Relaxed structures from a DFT study of the etch step (*O)2Si(OH)2 + H2O(g) + H2O(g) → (*O)Si(OH)3 + *OH + H2O(g) (H2O breaking the Si-O back bond, with a second H2O as the proton's relay) on amorphous SiO2 with 4.1 OH per nm²

They can include metastable forms and reference structures, such as a clean host or a free molecule. Learned potentials proposed many of the starting structures, and made any amorphous part.

A slab (H16O62Si29), relaxed in r2SCAN+rVV10 with the first 34 atoms held:
107
Lattice="12.0481 0 0 -0.1842 12.0409 0 0 0 25" pbc="T T F"
H 6.495 8.504 6
H 1.397 2.37 6.221
H 5.891 4.253 6.189
H 11.44 11.547 6.235
O 0.269 11.591 6.618
O 0.771 2.226 6.933
O 8.161 3.645 7.092
H 10.633 4.226 7.212
Si 6.606 3.958 7.436
Si 6.571 8.685 7.449
Si 0.771 0.764 7.654
O 7.192 10.182 7.744
H 2.94 4.14 7.884
Si 9.444 3.98 8.027
O 5.941 2.668 8.148
O 7.549 7.546 8.092
O 5.076 8.57 8.086
O 2.237 0.405 8.21
O 6.488 5.182 8.481
O 9.145 0.083 8.704
O 11.695 0.874 8.784
O 9.067 5.368 8.81
O 3.884 10.753 8.875
O 9.703 2.679 8.951
Si 7.654 6.183 8.968
Si 7.948 10.878 9.001
Si 3.326 0.06 9.347
Si 10.2 1.178 9.301
Si 4.285 9.267 9.312
O 8.806 9.659 9.647
O 2.968 8.441 9.835
O 6.863 11.426 10.101
O 5.329 9.28 10.562
O 2.308 11.819 10.685
Si 3.011 4.291 9.33
O 3.016 5.888 9.457
O 4.473 1.162 9.659
Si 5.364 2.513 9.667
O 4.381 3.743 9.992
O 1.802 3.584 10.149
O 7.319 6.419 10.535
Si 2.852 7.018 10.567
O 6.529 2.616 10.805
O 10.356 1.106 10.902
Si 9.194 9.47 11.216
O 1.406 6.793 11.265
O 10.676 10.001 11.503
O 11.734 3.293 11.565
O 4.136 7.025 11.573
Si 1.304 3.314 11.673
O 8.999 7.957 11.715
Si 7.105 11.491 11.704
O 9.039 3.185 11.774
Si 10.455 2.377 11.91
Si 4.963 8.397 11.91
O 7.973 0.858 12.039
Si 7.611 2.431 12.001
Si 7.658 7.074 11.967
Si 2.007 0.281 12.142
O 8.17 10.355 12.106
O 1.949 1.913 12.209
O 0.328 11.787 12.38
O 6.408 7.988 12.495
O 1.74 4.584 12.617
Si 1.187 6.122 12.732
O 5.86 11.332 12.723
Si 11.424 10.572 12.815
O 3.976 9.256 12.851
O 7.946 6.028 13.156
O 11.725 6.138 13.322
O 2.757 11.614 13.266
O 10.709 1.826 13.399
O 0.225 9.317 13.369
O 7.113 2.753 13.509
O 1.974 7.176 13.699
O 10.351 11.22 13.881
Si 3.362 10.27 13.956
H 3.985 3.51 14.335
Si 1.168 8.44 14.367
H 7.976 10.342 14.403
Si 5.942 11.275 14.374
Si 10.282 0.697 14.454
Si 8.279 6.397 14.721
O 9.721 7.16 14.741
O 8.742 0.965 14.839
Si 11.214 6.558 14.835
Si 7.366 1.859 14.87
O 2.277 9.491 14.882
O 7.125 10.264 14.851
O 4.561 10.684 14.939
O 6.212 0.732 14.95
O 3.531 2.934 14.958
H 7.008 8.217 15.167
H 1.755 3.227 15.292
O 0.786 3.326 15.332
O 7.129 7.287 15.4
O 0.15 7.739 15.413
H 0.413 2.456 15.531
H 4.228 2.529 15.484
O 8.449 5.021 15.575
O 11.263 0.952 15.732
H 11.854 4.547 15.679
H 9.38 4.877 15.842
O 11.163 5.261 15.792
H 7.569 3.692 16.071
O 7.213 2.782 16.162
H 11.145 0.437 16.532

A slab (H16O62Si29), relaxed in r2SCAN+rVV10 with the first 34 atoms held:
107
Lattice="12.0481 0 0 -0.1842 12.0409 0 0 0 25" pbc="T T F"
H 6.495 8.504 6
H 1.397 2.37 6.221
H 5.891 4.253 6.189
H 11.44 11.547 6.235
O 0.269 11.591 6.618
O 0.771 2.226 6.933
O 8.161 3.645 7.092
H 10.633 4.226 7.212
Si 6.606 3.958 7.436
Si 6.571 8.685 7.449
Si 0.771 0.764 7.654
O 7.192 10.182 7.744
H 2.94 4.14 7.884
Si 9.444 3.98 8.027
O 5.941 2.668 8.148
O 7.549 7.546 8.092
O 5.076 8.57 8.086
O 2.237 0.405 8.21
O 6.488 5.182 8.481
O 9.145 0.083 8.704
O 11.695 0.874 8.784
O 9.067 5.368 8.81
O 3.884 10.753 8.875
O 9.703 2.679 8.951
Si 7.654 6.183 8.968
Si 7.948 10.878 9.001
Si 3.326 0.06 9.347
Si 10.2 1.178 9.301
Si 4.285 9.267 9.312
O 8.806 9.659 9.647
O 2.968 8.441 9.835
O 6.863 11.426 10.101
O 5.329 9.28 10.562
O 2.308 11.819 10.685
Si 3.017 4.292 9.33
O 3.012 5.889 9.455
O 4.47 1.166 9.663
Si 5.367 2.515 9.667
O 4.387 3.748 9.989
O 1.816 3.583 10.164
O 7.326 6.416 10.537
Si 2.854 7.017 10.569
O 6.533 2.629 10.801
O 10.351 1.089 10.901
Si 9.2 9.479 11.219
O 1.411 6.768 11.273
O 10.681 10.008 11.522
O 11.744 3.25 11.564
O 4.139 7.026 11.572
Si 1.308 3.3 11.678
O 9.01 7.961 11.709
Si 7.11 11.494 11.705
O 9.052 3.182 11.768
Si 10.452 2.348 11.926
Si 4.971 8.395 11.91
O 7.963 0.869 12.028
Si 7.616 2.442 11.998
Si 7.668 7.082 11.964
Si 2.014 0.271 12.143
O 8.174 10.361 12.103
O 1.986 1.915 12.248
O 0.335 11.796 12.38
O 6.417 7.994 12.485
O 1.704 4.561 12.657
Si 1.186 6.114 12.745
O 5.866 11.337 12.731
Si 11.423 10.591 12.837
O 3.994 9.245 12.868
O 7.952 6.052 13.17
O 2.79 11.601 13.237
O 10.701 1.823 13.418
O 11.725 6.124 13.355
O 0.238 9.33 13.377
O 7.121 2.778 13.502
O 1.969 7.174 13.706
O 10.375 11.24 13.907
Si 3.376 10.268 13.959
H 3.338 2.303 14.278
Si 1.179 8.452 14.368
Si 5.946 11.306 14.381
Si 10.291 0.711 14.527
H 8.033 10.526 14.639
Si 8.248 6.466 14.728
O 8.709 0.943 14.798
Si 11.206 6.597 14.843
O 9.717 7.182 14.754
O 6.177 0.781 14.93
Si 7.377 1.883 14.862
O 2.306 9.476 14.891
O 7.127 10.318 14.896
O 4.566 10.708 14.945
H 7.054 8.354 15.131
H 4.375 1.68 15.218
O 3.48 2.05 15.197
O 7.125 7.416 15.358
O 0.166 7.745 15.424
O 8.347 5.115 15.631
H 2.284 0.896 15.692
O 11.108 5.318 15.849
O 1.579 0.234 15.88
O 11.08 0.935 15.893
H 9.248 4.934 15.948
H 12.035 0.688 15.952
H 11.847 4.722 15.986
H 7.515 3.727 16.067
O 7.258 2.788 16.165
H 1.733 11.709 16.578

A slab (H16O62Si29), relaxed in r2SCAN+rVV10 with the first 34 atoms held:
107
Lattice="12.0481 0 0 -0.1842 12.0409 0 0 0 25" pbc="T T F"
H 6.495 8.504 6
H 1.397 2.37 6.221
H 5.891 4.253 6.189
H 11.44 11.547 6.235
O 0.269 11.591 6.618
O 0.771 2.226 6.933
O 8.161 3.645 7.092
H 10.633 4.226 7.212
Si 6.606 3.958 7.436
Si 6.571 8.685 7.449
Si 0.771 0.764 7.654
O 7.192 10.182 7.744
H 2.94 4.14 7.884
Si 9.444 3.98 8.027
O 5.941 2.668 8.148
O 7.549 7.546 8.092
O 5.076 8.57 8.086
O 2.237 0.405 8.21
O 6.488 5.182 8.481
O 9.145 0.083 8.704
O 11.695 0.874 8.784
O 9.067 5.368 8.81
O 3.884 10.753 8.875
O 9.703 2.679 8.951
Si 7.654 6.183 8.968
Si 7.948 10.878 9.001
Si 3.326 0.06 9.347
Si 10.2 1.178 9.301
Si 4.285 9.267 9.312
O 8.806 9.659 9.647
O 2.968 8.441 9.835
O 6.863 11.426 10.101
O 5.329 9.28 10.562
O 2.308 11.819 10.685
Si 3.016 4.293 9.331
O 3.016 5.89 9.457
O 4.473 1.163 9.66
Si 5.369 2.514 9.671
O 4.385 3.745 9.988
O 1.807 3.595 10.158
O 7.319 6.421 10.538
Si 2.854 7.018 10.568
O 6.534 2.627 10.808
O 10.355 1.094 10.902
Si 9.2 9.473 11.213
O 1.412 6.781 11.277
O 10.692 9.98 11.483
O 11.733 3.272 11.562
O 4.137 7.029 11.575
Si 1.3 3.306 11.672
O 8.997 7.962 11.718
Si 7.11 11.498 11.7
O 9.052 3.18 11.775
Si 10.457 2.353 11.93
Si 4.958 8.404 11.91
O 7.967 0.866 12.032
Si 7.616 2.44 12.01
Si 7.653 7.086 11.966
Si 2.009 0.279 12.143
O 8.176 10.36 12.1
O 1.952 1.911 12.217
O 0.338 11.771 12.374
O 6.403 7.998 12.501
O 1.703 4.567 12.649
Si 1.194 6.115 12.745
O 5.859 11.33 12.713
Si 11.419 10.567 12.804
O 3.967 9.257 12.851
O 7.937 6.062 13.18
O 2.772 11.625 13.266
O 10.725 1.821 13.419
O 11.735 6.131 13.363
O 0.226 9.305 13.358
O 7.139 2.771 13.519
O 1.977 7.173 13.713
O 10.328 11.205 13.833
Si 3.373 10.283 13.957
Si 1.183 8.457 14.356
H 7.996 10.408 14.368
Si 5.945 11.308 14.362
Si 10.317 0.673 14.49
Si 8.266 6.457 14.73
O 8.748 0.941 14.798
Si 11.223 6.599 14.85
O 9.731 7.178 14.758
O 7.151 10.302 14.829
O 6.222 0.751 14.939
Si 7.4 1.861 14.873
O 2.285 9.504 14.882
O 4.583 10.679 14.934
H 6.97 8.293 14.999
O 7.177 7.437 15.4
O 0.173 7.762 15.432
O 8.359 5.127 15.655
O 11.259 0.817 15.772
O 11.128 5.325 15.861
H 11.852 4.705 15.975
H 9.261 4.928 15.954
H 7.534 3.704 16.084
O 7.314 2.76 16.184
H 11.185 12.04 16.316
H 8.001 10.05 16.693
H 11.755 9.798 16.902
H 8.347 8.615 17
H 10.263 10.107 17.149
O 11.149 10.522 17.073
O 8.6 9.516 17.23

A slab (H16O62Si29), relaxed in r2SCAN+rVV10 with the first 34 atoms held:
107
Lattice="12.0481 0 0 -0.1842 12.0409 0 0 0 25" pbc="T T F"
H 6.495 8.504 6
H 1.397 2.37 6.221
H 5.891 4.253 6.189
H 11.44 11.547 6.235
O 0.269 11.591 6.618
O 0.771 2.226 6.933
O 8.161 3.645 7.092
H 10.633 4.226 7.212
Si 6.606 3.958 7.436
Si 6.571 8.685 7.449
Si 0.771 0.764 7.654
O 7.192 10.182 7.744
H 2.94 4.14 7.884
Si 9.444 3.98 8.027
O 5.941 2.668 8.148
O 7.549 7.546 8.092
O 5.076 8.57 8.086
O 2.237 0.405 8.21
O 6.488 5.182 8.481
O 9.145 0.083 8.704
O 11.695 0.874 8.784
O 9.067 5.368 8.81
O 3.884 10.753 8.875
O 9.703 2.679 8.951
Si 7.654 6.183 8.968
Si 7.948 10.878 9.001
Si 3.326 0.06 9.347
Si 10.2 1.178 9.301
Si 4.285 9.267 9.312
O 8.806 9.659 9.647
O 2.968 8.441 9.835
O 6.863 11.426 10.101
O 5.329 9.28 10.562
O 2.308 11.819 10.685
Si 3.012 4.296 9.335
O 2.993 5.891 9.481
O 4.473 1.165 9.662
Si 5.369 2.516 9.672
O 4.387 3.75 9.987
O 1.808 3.587 10.161
O 7.304 6.43 10.528
Si 2.842 7.026 10.59
O 6.539 2.622 10.809
O 10.357 1.096 10.902
Si 9.205 9.465 11.208
O 1.414 6.796 11.33
O 10.694 9.985 11.468
O 11.741 3.271 11.577
O 4.137 7.036 11.584
Si 1.311 3.313 11.682
O 8.995 7.955 11.708
Si 7.115 11.494 11.7
O 9.057 3.17 11.805
Si 10.468 2.349 11.933
Si 4.959 8.409 11.914
O 7.98 0.858 12.028
Si 7.617 2.431 12.014
Si 7.645 7.084 11.956
Si 2.022 0.289 12.142
O 8.186 10.356 12.107
O 1.97 1.92 12.224
O 0.34 11.798 12.355
O 6.41 8.014 12.499
O 1.718 4.569 12.655
O 5.88 11.325 12.73
Si 1.197 6.111 12.796
Si 11.458 10.561 12.77
O 3.972 9.268 12.853
O 7.909 6.031 13.141
O 0.309 9.318 13.272
O 2.78 11.636 13.269
O 10.753 1.784 13.413
O 11.74 6.099 13.42
O 7.119 2.735 13.523
O 1.974 7.17 13.767
O 10.382 11.17 13.844
Si 3.383 10.293 13.962
H 7.889 10.191 14.125
Si 1.188 8.484 14.357
Si 5.977 11.269 14.381
Si 10.315 0.631 14.459
O 9.691 7.23 14.636
Si 8.27 6.428 14.688
O 8.776 0.949 14.803
O 7.192 10.247 14.797
Si 7.407 1.844 14.879
Si 11.188 6.668 14.858
O 2.292 9.526 14.889
O 4.595 10.675 14.943
O 6.267 0.703 14.987
H 6.926 8.199 15.09
O 7.13 7.308 15.402
O 0.1 7.882 15.394
O 8.472 5.064 15.551
O 11.237 0.624 15.79
H 9.403 4.936 15.814
O 11.162 5.475 15.967
H 7.626 3.692 16.051
O 7.35 2.763 16.181
H 11.215 1.383 16.375
H 8.679 9.769 16.389
H 10.13 10.215 16.603
H 10.936 5.901 16.831
O 9.456 9.617 16.941
H 9.935 7.981 17.506
O 10.164 7.094 17.858
H 9.432 6.857 18.432

A slab (H14O61Si29), relaxed in r2SCAN+rVV10 with the first 34 atoms held:
104
Lattice="12.0481 0 0 -0.1842 12.0409 0 0 0 25" pbc="T T F"
H 6.495 8.504 6
H 1.397 2.37 6.221
H 5.891 4.253 6.189
H 11.44 11.547 6.235
O 0.269 11.591 6.618
O 0.771 2.226 6.933
O 8.161 3.645 7.092
H 10.633 4.226 7.212
Si 6.606 3.958 7.436
Si 6.571 8.685 7.449
Si 0.771 0.764 7.654
O 7.192 10.182 7.744
H 2.94 4.14 7.884
Si 9.444 3.98 8.027
O 5.941 2.668 8.148
O 7.549 7.546 8.092
O 5.076 8.57 8.086
O 2.237 0.405 8.21
O 6.488 5.182 8.481
O 9.145 0.083 8.704
O 11.695 0.874 8.784
O 9.067 5.368 8.81
O 3.884 10.753 8.875
O 9.703 2.679 8.951
Si 7.654 6.183 8.968
Si 7.948 10.878 9.001
Si 3.326 0.06 9.347
Si 10.2 1.178 9.301
Si 4.285 9.267 9.312
O 8.806 9.659 9.647
O 2.968 8.441 9.835
O 6.863 11.426 10.101
O 5.329 9.28 10.562
O 2.308 11.819 10.685
Si 3.01 4.3 9.333
O 3.006 5.896 9.463
O 4.471 1.166 9.66
Si 5.364 2.517 9.671
O 4.381 3.749 9.988
O 1.805 3.61 10.172
O 7.278 6.436 10.517
Si 2.844 7.023 10.578
O 6.515 2.629 10.829
O 10.338 1.086 10.902
Si 9.196 9.447 11.216
O 1.403 6.793 11.289
O 11.706 3.276 11.531
O 10.691 9.935 11.519
O 4.132 7.031 11.578
Si 1.271 3.321 11.676
O 8.973 7.929 11.691
Si 7.112 11.482 11.702
O 9.034 3.171 11.792
Si 10.444 2.352 11.915
Si 4.951 8.407 11.91
O 7.95 0.859 12.047
Si 7.6 2.431 12.024
Si 7.628 7.069 11.955
Si 2 0.283 12.139
O 8.19 10.357 12.1
O 1.921 1.919 12.218
O 0.331 11.758 12.353
O 6.394 8.003 12.511
O 1.624 4.582 12.67
O 5.864 11.306 12.713
Si 1.154 6.149 12.765
O 3.955 9.271 12.837
Si 11.448 10.534 12.815
O 7.824 5.958 13.101
O 2.763 11.64 13.271
O 10.743 1.811 13.399
O 11.689 6.247 13.367
O 0.297 9.305 13.363
O 7.13 2.761 13.548
O 2 7.167 13.721
O 10.397 11.191 13.885
Si 3.382 10.297 13.952
H 5.471 4.639 14.185
Si 1.238 8.456 14.386
H 8.009 10.334 14.412
Si 5.97 11.265 14.363
Si 10.329 0.67 14.46
O 9.827 7.795 14.513
O 5.664 5.467 14.632
Si 7.194 5.974 14.62
O 8.765 0.898 14.775
Si 11.1 6.871 14.775
O 7.143 10.242 14.829
O 6.24 0.715 14.934
Si 7.415 1.816 14.888
O 2.327 9.513 14.905
O 4.591 10.676 14.931
H 8.973 7.742 14.991
H 6.895 8.26 14.961
O 7.312 7.453 15.297
O 0.232 7.78 15.462
O 8.115 5.038 15.568
H 9.068 5.223 15.688
O 11.268 0.936 15.75
O 10.69 5.651 15.786
H 11.343 4.989 16.025
O 7.362 2.668 16.23
H 7.626 3.611 16.151
H 11.223 0.335 16.495

A slab (H14O61Si29), relaxed in r2SCAN+rVV10 with the first 34 atoms held:
104
Lattice="12.0481 0 0 -0.1842 12.0409 0 0 0 25" pbc="T T F"
H 6.495 8.504 6
H 1.397 2.37 6.221
H 5.891 4.253 6.189
H 11.44 11.547 6.235
O 0.269 11.591 6.618
O 0.771 2.226 6.933
O 8.161 3.645 7.092
H 10.633 4.226 7.212
Si 6.606 3.958 7.436
Si 6.571 8.685 7.449
Si 0.771 0.764 7.654
O 7.192 10.182 7.744
H 2.94 4.14 7.884
Si 9.444 3.98 8.027
O 5.941 2.668 8.148
O 7.549 7.546 8.092
O 5.076 8.57 8.086
O 2.237 0.405 8.21
O 6.488 5.182 8.481
O 9.145 0.083 8.704
O 11.695 0.874 8.784
O 9.067 5.368 8.81
O 3.884 10.753 8.875
O 9.703 2.679 8.951
Si 7.654 6.183 8.968
Si 7.948 10.878 9.001
Si 3.326 0.06 9.347
Si 10.2 1.178 9.301
Si 4.285 9.267 9.312
O 8.806 9.659 9.647
O 2.968 8.441 9.835
O 6.863 11.426 10.101
O 5.329 9.28 10.562
O 2.308 11.819 10.685
Si 3.01 4.3 9.334
O 3.004 5.896 9.464
O 4.471 1.166 9.66
Si 5.364 2.517 9.671
O 4.381 3.75 9.988
O 1.805 3.61 10.173
O 7.277 6.436 10.517
Si 2.844 7.023 10.579
O 6.515 2.628 10.829
O 10.338 1.086 10.902
Si 9.196 9.446 11.216
O 1.403 6.793 11.291
O 11.706 3.277 11.532
O 10.691 9.934 11.516
O 4.133 7.031 11.578
Si 1.271 3.321 11.677
O 8.973 7.929 11.691
Si 7.112 11.482 11.702
O 9.034 3.17 11.794
Si 10.445 2.351 11.916
Si 4.951 8.407 11.91
O 7.951 0.858 12.048
Si 7.6 2.43 12.026
Si 7.628 7.069 11.955
Si 2 0.284 12.139
O 8.19 10.356 12.1
O 1.921 1.919 12.218
O 0.332 11.759 12.352
O 6.394 8.002 12.512
O 1.624 4.583 12.671
O 5.864 11.305 12.712
Si 1.155 6.149 12.767
O 3.955 9.271 12.837
Si 11.449 10.534 12.812
O 7.824 5.956 13.099
O 2.763 11.641 13.271
O 10.746 1.809 13.399
O 11.69 6.246 13.371
O 0.298 9.305 13.359
O 7.129 2.758 13.549
O 1.999 7.167 13.725
O 10.395 11.189 13.881
Si 3.383 10.298 13.952
H 5.49 4.61 14.195
Si 1.237 8.459 14.386
H 8.005 10.32 14.393
Si 5.972 11.262 14.362
Si 10.332 0.667 14.459
O 9.823 7.786 14.511
O 5.671 5.446 14.632
Si 7.198 5.965 14.619
O 8.77 0.901 14.778
Si 11.102 6.871 14.778
O 7.145 10.237 14.825
O 6.244 0.711 14.935
Si 7.417 1.814 14.89
O 2.327 9.515 14.905
O 4.592 10.676 14.931
H 8.975 7.739 15
H 6.889 8.248 14.96
O 7.304 7.443 15.3
O 0.23 7.788 15.462
O 8.125 5.031 15.564
O 11.277 0.925 15.747
H 9.076 5.222 15.689
O 10.695 5.655 15.794
H 11.35 4.997 16.039
O 7.358 2.666 16.231
H 7.63 3.607 16.153
H 11.24 0.314 16.484

A slab (H14O61Si29), relaxed in r2SCAN+rVV10 with the first 34 atoms held:
104
Lattice="12.0481 0 0 -0.1842 12.0409 0 0 0 25" pbc="T T F"
H 6.495 8.504 6
H 1.397 2.37 6.221
H 5.891 4.253 6.189
H 11.44 11.547 6.235
O 0.269 11.591 6.618
O 0.771 2.226 6.933
O 8.161 3.645 7.092
H 10.633 4.226 7.212
Si 6.606 3.958 7.436
Si 6.571 8.685 7.449
Si 0.771 0.764 7.654
O 7.192 10.182 7.744
H 2.94 4.14 7.884
Si 9.444 3.98 8.027
O 5.941 2.668 8.148
O 7.549 7.546 8.092
O 5.076 8.57 8.086
O 2.237 0.405 8.21
O 6.488 5.182 8.481
O 9.145 0.083 8.704
O 11.695 0.874 8.784
O 9.067 5.368 8.81
O 3.884 10.753 8.875
O 9.703 2.679 8.951
Si 7.654 6.183 8.968
Si 7.948 10.878 9.001
Si 3.326 0.06 9.347
Si 10.2 1.178 9.301
Si 4.285 9.267 9.312
O 8.806 9.659 9.647
O 2.968 8.441 9.835
O 6.863 11.426 10.101
O 5.329 9.28 10.562
O 2.308 11.819 10.685
Si 3.012 4.299 9.334
O 3.001 5.895 9.468
O 4.47 1.166 9.661
Si 5.367 2.517 9.674
O 4.384 3.75 9.984
O 1.808 3.609 10.176
O 7.276 6.43 10.52
Si 2.844 7.024 10.581
O 6.518 2.625 10.831
O 10.347 1.084 10.9
Si 9.193 9.443 11.217
O 1.407 6.799 11.301
O 11.71 3.276 11.538
O 10.693 9.917 11.517
O 4.13 7.037 11.582
Si 1.274 3.319 11.679
O 8.966 7.925 11.691
Si 7.118 11.488 11.701
O 9.042 3.176 11.773
Si 10.445 2.351 11.911
Si 4.947 8.412 11.91
O 7.969 0.861 12.032
Si 7.61 2.433 12.023
Si 7.616 7.074 11.955
Si 1.996 0.282 12.137
O 8.19 10.357 12.1
O 1.917 1.915 12.222
O 0.329 11.75 12.342
O 6.392 8.019 12.509
O 1.624 4.58 12.676
O 5.869 11.33 12.717
Si 1.16 6.145 12.772
O 3.957 9.278 12.842
Si 11.457 10.519 12.806
O 7.79 5.983 13.129
O 2.752 11.64 13.276
O 10.731 1.806 13.397
O 11.694 6.246 13.373
O 0.319 9.298 13.351
O 7.185 2.748 13.556
O 2.009 7.153 13.74
O 10.41 11.172 13.881
Si 3.381 10.303 13.955
Si 1.245 8.452 14.389
Si 5.967 11.29 14.366
Si 10.339 0.65 14.452
O 5.613 5.591 14.529
O 9.851 7.856 14.488
H 8.017 10.39 14.456
Si 7.15 6.074 14.632
O 8.774 0.845 14.779
Si 11.09 6.891 14.764
O 7.136 10.256 14.829
Si 7.452 1.811 14.889
H 8.984 7.802 14.946
O 2.335 9.507 14.914
O 4.589 10.695 14.931
O 6.253 0.731 14.956
H 6.976 8.389 14.963
H 5.06 5.614 15.311
O 7.355 7.557 15.292
O 0.232 7.783 15.464
O 7.998 5.125 15.638
O 11.292 0.916 15.735
H 8.95 5.31 15.763
O 10.625 5.684 15.769
H 11.214 4.938 15.91
H 7.632 3.632 16.119
O 7.47 2.669 16.228
H 11.262 0.298 16.466

A slab (H14O61Si29), relaxed in r2SCAN+rVV10 with the first 34 atoms held:
104
Lattice="12.0481 0 0 -0.1842 12.0409 0 0 0 25" pbc="T T F"
H 6.495 8.504 6
H 1.397 2.37 6.221
H 5.891 4.253 6.189
H 11.44 11.547 6.236
O 0.269 11.59 6.618
O 0.771 2.226 6.933
O 8.161 3.645 7.092
H 10.634 4.226 7.212
Si 6.606 3.958 7.436
Si 6.571 8.685 7.449
Si 0.771 0.764 7.654
O 7.192 10.182 7.744
H 2.94 4.14 7.884
Si 9.444 3.98 8.027
O 5.941 2.668 8.148
O 7.549 7.546 8.092
O 5.076 8.57 8.086
O 2.237 0.405 8.21
O 6.488 5.182 8.481
O 9.145 0.083 8.704
O 11.695 0.874 8.784
O 9.067 5.368 8.81
O 3.884 10.753 8.875
O 9.703 2.679 8.951
Si 7.654 6.183 8.968
Si 7.948 10.878 9
Si 3.326 0.06 9.346
Si 10.2 1.178 9.301
Si 4.285 9.267 9.312
O 8.806 9.659 9.647
O 2.968 8.441 9.835
O 6.863 11.426 10.101
O 5.329 9.28 10.562
O 2.308 11.819 10.685
Si 3.016 4.302 9.333
O 3.011 5.896 9.476
O 4.471 1.165 9.66
Si 5.363 2.516 9.665
O 4.387 3.75 9.988
O 1.811 3.602 10.162
O 7.27 6.502 10.484
Si 2.836 7.028 10.586
O 6.539 2.626 10.793
O 10.354 1.113 10.902
Si 9.173 9.464 11.226
O 1.383 6.793 11.279
O 11.722 3.306 11.533
O 10.655 9.986 11.527
O 4.112 7.047 11.599
Si 1.291 3.326 11.673
O 8.983 7.948 11.742
Si 7.104 11.513 11.708
O 9.05 3.218 11.784
Si 10.464 2.378 11.912
Si 7.642 7.057 11.943
Si 4.976 8.397 11.928
O 8.006 0.876 12.004
Si 7.615 2.436 11.991
Si 1.994 0.284 12.136
O 8.137 10.346 12.104
O 1.926 1.92 12.215
O 0.316 11.784 12.353
O 6.399 7.915 12.545
O 1.662 4.589 12.656
H 8.571 5.155 12.674
O 5.87 11.431 12.749
Si 1.14 6.14 12.755
Si 11.411 10.583 12.826
O 7.9 5.801 12.932
O 4.035 9.287 12.884
O 2.747 11.623 13.258
O 10.739 1.853 13.401
O 11.683 6.169 13.387
O 0.217 9.34 13.401
O 7.143 2.794 13.491
O 1.95 7.189 13.707
O 10.35 11.252 13.878
Si 3.387 10.304 13.969
Si 1.171 8.467 14.388
Si 5.948 11.395 14.409
Si 10.313 0.73 14.478
H 8.007 10.524 14.503
H 7.47 5.606 14.627
O 8.754 0.979 14.801
Si 7.429 1.943 14.879
O 2.306 9.501 14.88
O 7.132 10.384 14.883
O 4.563 10.785 14.949
O 6.24 0.848 14.994
Si 11.269 6.518 14.956
O 9.725 6.92 15.05
O 0.177 7.761 15.457
O 7.523 5.596 15.6
O 11.274 0.964 15.753
O 11.462 5.209 15.899
H 7.463 8.742 15.893
H 7.457 3.907 15.999
H 0.279 4.817 16.028
O 7.502 2.933 16.12
Si 8.547 6.733 16.198
O 7.855 8.139 16.535
H 11.133 0.458 16.555
H 9.759 5.462 17.549
O 9.163 6.213 17.597

A slab (H14O61Si29), relaxed in r2SCAN+rVV10 with the first 34 atoms held:
104
Lattice="12.0481 0 0 -0.1842 12.0409 0 0 0 25" pbc="T T F"
H 6.495 8.504 6
H 1.397 2.37 6.221
H 5.891 4.253 6.189
H 11.44 11.547 6.235
O 0.269 11.591 6.618
O 0.771 2.226 6.933
O 8.161 3.645 7.092
H 10.633 4.226 7.212
Si 6.606 3.958 7.436
Si 6.571 8.685 7.449
Si 0.771 0.764 7.654
O 7.192 10.182 7.744
H 2.94 4.14 7.884
Si 9.444 3.98 8.027
O 5.941 2.668 8.148
O 7.549 7.546 8.092
O 5.076 8.57 8.086
O 2.237 0.405 8.21
O 6.488 5.182 8.481
O 9.145 0.083 8.704
O 11.695 0.874 8.784
O 9.067 5.368 8.81
O 3.884 10.753 8.875
O 9.703 2.679 8.951
Si 7.654 6.183 8.968
Si 7.948 10.878 9.001
Si 3.326 0.06 9.347
Si 10.2 1.178 9.301
Si 4.285 9.267 9.312
O 8.806 9.659 9.647
O 2.968 8.441 9.835
O 6.863 11.426 10.101
O 5.329 9.28 10.562
O 2.308 11.819 10.685
Si 3.01 4.298 9.334
O 3.013 5.894 9.463
O 4.472 1.164 9.661
Si 5.366 2.514 9.671
O 4.378 3.742 9.99
O 1.797 3.617 10.173
O 7.312 6.432 10.529
Si 2.855 7.022 10.577
O 6.522 2.625 10.824
O 10.326 1.071 10.902
Si 9.213 9.449 11.205
O 1.412 6.795 11.286
O 11.703 3.248 11.547
O 10.714 9.945 11.471
O 4.14 7.03 11.579
Si 1.269 3.314 11.676
O 9.008 7.932 11.705
Si 7.113 11.45 11.715
O 9.034 3.142 11.836
Si 10.445 2.317 11.937
Si 4.953 8.412 11.909
Si 7.59 2.409 12.031
Si 7.644 7.094 11.963
Si 2.012 0.29 12.137
O 7.928 0.84 12.067
O 8.217 10.352 12.086
O 1.941 1.925 12.219
O 0.34 11.774 12.333
O 6.41 8.035 12.476
O 1.606 4.578 12.673
Si 1.142 6.144 12.75
O 3.938 9.258 12.835
Si 11.461 10.545 12.769
O 5.888 11.238 12.751
O 7.825 6.026 13.155
O 11.659 6.244 13.317
O 0.288 9.297 13.317
O 2.762 11.639 13.272
O 10.766 1.756 13.41
O 7.091 2.74 13.55
O 1.962 7.149 13.741
Si 3.373 10.29 13.95
O 10.42 11.163 13.86
H 5.713 4.282 14.22
Si 1.204 8.46 14.367
Si 5.995 11.203 14.409
Si 10.319 0.614 14.473
O 5.68 5.186 14.55
Si 7.101 5.957 14.618
O 9.684 7.606 14.625
Si 11.085 6.817 14.747
O 8.784 0.948 14.804
H 9.654 8.543 14.84
Si 7.404 1.801 14.892
H 7.089 9.312 14.877
O 2.3 9.505 14.892
O 7.204 10.278 14.934
O 4.573 10.657 14.939
O 6.27 0.665 14.96
O 6.767 7.464 15.184
O 0.151 7.808 15.424
H 11.278 4.739 15.594
O 8.058 5.149 15.656
H 9.011 5.338 15.722
O 10.746 5.532 15.699
O 11.227 0.729 15.81
H 6.119 7.477 15.894
H 7.599 3.64 16.129
O 7.339 2.696 16.21
H 10.816 1.087 16.597
